Relaxed structures: In0.25Ga0.75Sb/In0.375Al0.625Sb on In0.25Al0.75Sb(001)

Each layer is strained to the substrate's lattice, and an alloy is one quasirandom cell.

Bulk In0.25Ga0.75Sb, strained in its (001) plane (12 Ga, 4 In and 16 Sb atoms), relaxed in r2SCAN+rVV10:
32
Lattice="8.8459 0 0 0 8.8459 0 0 0 12.3554" pbc="T T T"
Ga 4.472 4.44 0.746
Ga 8.79 4.446 0.74
Ga 4.492 8.826 0.749
In 8.798 8.828 0.75
Sb 2.206 4.424 2.147
Sb 2.312 0.001 2.228
Sb 6.631 4.439 2.343
Sb 6.554 8.836 2.427
In 2.223 2.234 3.882
Ga 6.614 2.232 3.898
In 2.224 6.613 3.88
Ga 6.615 6.617 3.891
Sb 4.504 2.224 5.509
Sb 8.759 2.211 5.483
Sb 4.519 6.622 5.484
Sb 8.745 6.635 5.458
Ga 4.465 4.439 6.976
Ga 8.794 4.439 6.972
Ga 4.469 8.83 6.981
Ga 8.797 8.829 6.976
Sb 2.22 4.503 8.395
Sb 2.21 8.758 8.42
Sb 6.634 0 8.544
Sb 6.617 4.424 8.517
In 2.231 2.222 10.018
Ga 6.615 2.229 10.019
Ga 2.233 6.614 10.006
Ga 6.621 6.618 10.016
Sb 8.837 6.551 11.477
Sb 4.528 2.209 11.638
Sb 8.743 2.301 11.56
Sb 4.444 6.632 11.556

Bulk In0.375Al0.625Sb, strained in its (001) plane (In0.375Al0.625Sb), relaxed in r2SCAN+rVV10:
{"group": "Pm", "cell": {"a": 8.846, "b": 8.846, "c": 12.677, "beta": 90.0}, "sites": [["Al", "1a", 0.5029, 0, 0.059], ["Al", "1b", 0.5028, 0.5, 0.0591], ["Al", "1b", 0.504, 0.5, 0.566], ["Al", "1b", 0.9973, 0.5, 0.0593], ["Al", "2c", 0.2534, 0.2531, 0.8162], ["Al", "2c", 0.7465, 0.2532, 0.309], ["Al", "2c", 0.7471, 0.2532, 0.8158], ["In", "1a", 0.5043, 0, 0.5661], ["In", "1a", 0.995, 0, 0.5659], ["In", "1a", 0.9974, 0, 0.0592], ["In", "1b", 0.9955, 0.5, 0.5658], ["In", "2c", 0.2535, 0.2538, 0.3086], ["Sb", "1a", 0.2497, 0, 0.4377], ["Sb", "1a", 0.2605, 0, 0.9334], ["Sb", "1a", 0.7394, 0, 0.9301], ["Sb", "1a", 0.7495, 0, 0.4253], ["Sb", "1b", 0.2502, 0.5, 0.9407], ["Sb", "1b", 0.2603, 0.5, 0.4456], ["Sb", "1b", 0.739, 0.5, 0.4331], ["Sb", "1b", 0.75, 0.5, 0.9376], ["Sb", "2c", 0.5014, 0.2605, 0.6935], ["Sb", "2c", 0.5097, 0.2501, 0.1781], ["Sb", "2c", 0.9906, 0.2607, 0.1858], ["Sb", "2c", 0.9991, 0.25, 0.7011]]}

A superlattice of the two layers (15 Al, 17 Ga, 16 In and 48 Sb atoms), relaxed in r2SCAN:
96
Lattice="8.8459 0 0 0 8.8459 0 0 0 37.548" pbc="T T T"
Ga 8.799 4.462 0.718
Ga 4.476 8.807 0.734
In 8.803 8.805 0.711
Ga 4.456 4.454 0.761
Sb 2.194 4.449 2.152
Sb 2.302 8.823 2.215
Sb 6.636 4.438 2.319
Sb 6.556 8.835 2.389
In 2.215 2.229 3.844
Ga 6.615 2.229 3.869
In 2.215 6.618 3.893
Ga 6.615 6.619 3.862
Sb 8.731 6.636 5.445
Sb 4.498 2.223 5.472
Sb 8.757 2.21 5.454
Sb 4.524 6.623 5.464
Ga 4.464 4.435 6.947
Ga 8.79 4.436 6.946
Ga 8.79 8.833 6.948
Ga 4.467 8.833 6.952
Sb 2.217 4.501 8.366
Sb 2.204 8.759 8.384
Sb 6.631 0.003 8.511
Sb 6.615 4.422 8.49
In 2.225 2.217 9.986
Ga 6.615 2.225 9.984
Ga 2.229 6.617 9.968
Ga 6.622 6.622 9.982
Sb 8.836 6.555 11.449
Sb 8.738 2.297 11.528
Sb 4.44 6.643 11.514
Sb 4.526 2.201 11.592
Ga 4.468 4.438 13.032
Ga 8.783 4.443 13.059
Ga 4.492 8.83 13.075
In 8.798 8.83 13.084
Sb 2.218 4.412 14.438
Sb 2.317 0.016 14.558
Sb 6.606 4.438 14.639
Sb 6.55 8.838 14.757
Ga 6.596 2.248 16.212
In 2.247 2.254 16.211
In 2.246 6.598 16.161
Ga 6.595 6.603 16.201
Sb 8.761 6.561 17.707
Sb 8.754 2.289 17.765
Sb 4.504 6.612 17.816
Sb 4.515 2.232 17.873
Al 8.81 4.455 19.317
Al 4.463 8.816 19.328
Al 4.459 4.451 19.364
In 8.815 8.82 19.358
Sb 2.203 4.511 20.804
Sb 6.645 4.514 20.884
Sb 2.317 8.761 20.902
Sb 6.533 8.759 20.981
In 2.247 2.244 22.465
In 6.605 2.244 22.52
Al 2.242 6.604 22.473
Al 6.609 6.605 22.531
Sb 0.016 6.63 23.97
Sb 0.018 2.207 24.125
Sb 4.411 6.533 24.068
Sb 4.41 2.304 24.225
In 0.01 8.8 25.747
In 4.418 8.804 25.743
In 0.009 4.46 25.751
Al 4.418 4.457 25.751
Sb 2.308 4.436 27.366
Sb 6.543 4.436 27.357
Sb 6.637 8.838 27.45
Sb 2.214 8.839 27.46
Al 2.241 2.24 28.91
Al 6.61 2.24 28.909
Al 2.241 6.611 28.905
Al 6.609 6.611 28.905
Sb 0.005 6.533 30.349
Sb 0.005 2.309 30.391
Sb 4.422 6.644 30.442
Sb 4.422 2.203 30.481
Al 0.012 4.447 31.988
Al 4.418 4.447 31.955
In 0.011 8.821 31.969
Al 4.416 8.821 31.998
Sb 2.236 4.507 33.493
Sb 6.618 4.51 33.454
Sb 2.293 8.763 33.604
Sb 6.557 8.762 33.568
In 6.599 2.251 35.103
Al 6.605 6.596 35.111
In 2.254 2.248 35.161
Al 2.249 6.596 35.159
Sb 8.824 6.538 36.6
Sb 4.454 6.613 36.721
Sb 8.822 2.306 36.758
Sb 4.456 2.221 36.877
